Relaxed surfaces of EuTl3 (P63/mmc)

Miller indices refer to the conventional cell with roughly a = 7.0 Å, c = 5.5 Å. A slab's termination, or an adsorbate's site, needn't be the most stable one. Unless it was free, the lattice is the bulk crystal's, which may come from another functional.

A (10-10) slab with N added as an adsorbate (4 Eu, 1 N and 12 Tl atoms, net moment 0.1 μB), relaxed in RPBE with the first 10 atoms held:
17
Lattice="5.6121 0 0 0 7.2173 0 0 0 25.9483" pbc="T T F"
Tl 4.209 1.759 6.501
Tl 4.209 5.458 6.501
Tl 1.403 0 7.422
Eu 1.403 3.609 7.563
Tl 4.209 3.609 9.599
Eu 4.209 0 9.772
Tl 1.403 1.898 10.683
Tl 1.403 5.32 10.683
Tl 4.209 1.898 12.765
Tl 4.209 5.32 12.765
Tl 1.363 3.817 14.028
Eu 1.411 0.221 14.179
N 1.864 1.937 15.622
Eu 4.066 2.421 16.052
Tl 4.241 5.993 16.26
Tl 1.41 4.358 17.391
Tl 1.309 0.763 17.782

A (10-10) slab with N added as an adsorbate (4 Eu, 1 N and 12 Tl atoms, net moment 0.2 μB), relaxed in RPBE with the first 10 atoms held:
17
Lattice="5.6121 0 0 0 7.2173 0 0 0 25.9483" pbc="T T F"
Tl 4.209 1.759 6.501
Tl 4.209 5.458 6.501
Tl 1.403 0 7.422
Eu 1.403 3.609 7.563
Tl 4.209 3.609 9.599
Eu 4.209 0 9.772
Tl 1.403 1.898 10.683
Tl 1.403 5.32 10.683
Tl 4.209 1.898 12.765
Tl 4.209 5.32 12.765
Tl 1.403 3.814 14.127
Eu 1.403 0.207 14.19
N 1.403 1.902 15.723
Eu 4.209 2.211 16.051
Tl 4.209 5.772 16.286
Tl 1.403 4.028 17.538
Tl 1.403 0.407 17.775

A (10-10) slab (4 Eu and 12 Tl atoms), relaxed in RPBE with the first 10 atoms held:
16
Lattice="5.6121 0 0 0 7.2173 0 0 0 25.9483" pbc="T T F"
Tl 4.209 1.759 6.501
Tl 4.209 5.458 6.501
Tl 1.403 0 7.422
Eu 1.403 3.609 7.563
Tl 4.209 3.609 9.599
Eu 4.209 0 9.772
Tl 1.403 1.898 10.683
Tl 1.403 5.32 10.683
Tl 4.209 1.898 12.765
Tl 4.209 5.32 12.765
Eu 1.403 0 13.662
Tl 1.402 3.607 13.846
Eu 4.208 3.608 15.877
Tl 4.208 0.001 16.056
Tl 1.401 1.75 16.916
Tl 1.401 5.464 16.907
